Relaxed surfaces of RhLiF4 (P21/c)

Miller indices refer to the conventional cell with roughly a = 5.4 Å, b = 4.8 Å, c = 5.5 Å, beta = 114.0°. A slab's termination, or an adsorbate's site, needn't be the most stable one. Unless it was free, the lattice is the bulk crystal's, which may come from another functional.

A (100) slab (40 F, 10 Li and 10 Rh atoms), relaxed in r2SCAN:
60
Lattice="7.1922 0 0 -1.1588 7.1687 0 0 0 28.0845" pbc="T T F"
F 0.794 0.576 7.299
F 5.426 0.484 8.19
F 5.937 5.367 8.245
F 3.062 1.882 8.323
Rh 0.013 0.008 8.926
Rh 3.626 0.116 8.9
Li 3.237 3.622 8.951
Li 6.393 3.911 9.202
F 3.011 5.445 9.44
F 0.187 1.921 9.629
F 0.661 6.765 9.634
F 4.844 3.155 9.776
F 5.43 6.486 10.725
F 4.076 0.591 10.761
F 2.491 2.975 10.823
F 0.027 4.212 10.823
Rh 4.28 2.426 11.511
Rh 0.689 2.47 11.475
Li 3.713 6.032 11.479
Li 0.078 6.107 11.48
F 1.38 0.766 12.17
F 6.091 1.942 12.169
F 4.478 4.259 12.226
F 1.92 5.572 12.273
F 3.752 1.748 13.271
F 1.19 3.05 13.325
F -0.422 5.401 13.363
F 4.269 6.592 13.358
Li 1.961 1.306 14.042
Li 5.557 1.306 14.042
Rh 1.382 4.89 14.042
Rh 4.978 4.89 14.042
F 5.686 3.189 14.727
F 3.185 4.379 14.721
F 0.17 0.864 14.814
F 1.573 6.731 14.76
F 0.843 4.209 15.812
F 5.024 0.67 15.915
F 2.542 1.846 15.915
F 5.477 5.522 15.858
Rh 3.233 0.143 16.61
Rh 6.834 0.187 16.573
Li 2.685 3.674 16.604
Li 6.243 3.749 16.606
F -0.155 2.022 17.323
F 2.736 5.568 17.261
F 0.272 6.806 17.262
F 4.525 3.295 17.359
F 5.111 6.626 18.308
F 3.735 0.691 18.455
F 2.102 3.015 18.45
F -0.248 4.336 18.644
Li 3.562 5.87 18.883
Li -0.474 6.159 19.133
Rh 0.296 2.497 19.184
Rh 3.909 2.605 19.158
F 0.86 0.73 19.762
F 4.018 4.414 19.84
F 5.688 2.128 19.895
F 3.128 2.036 20.786
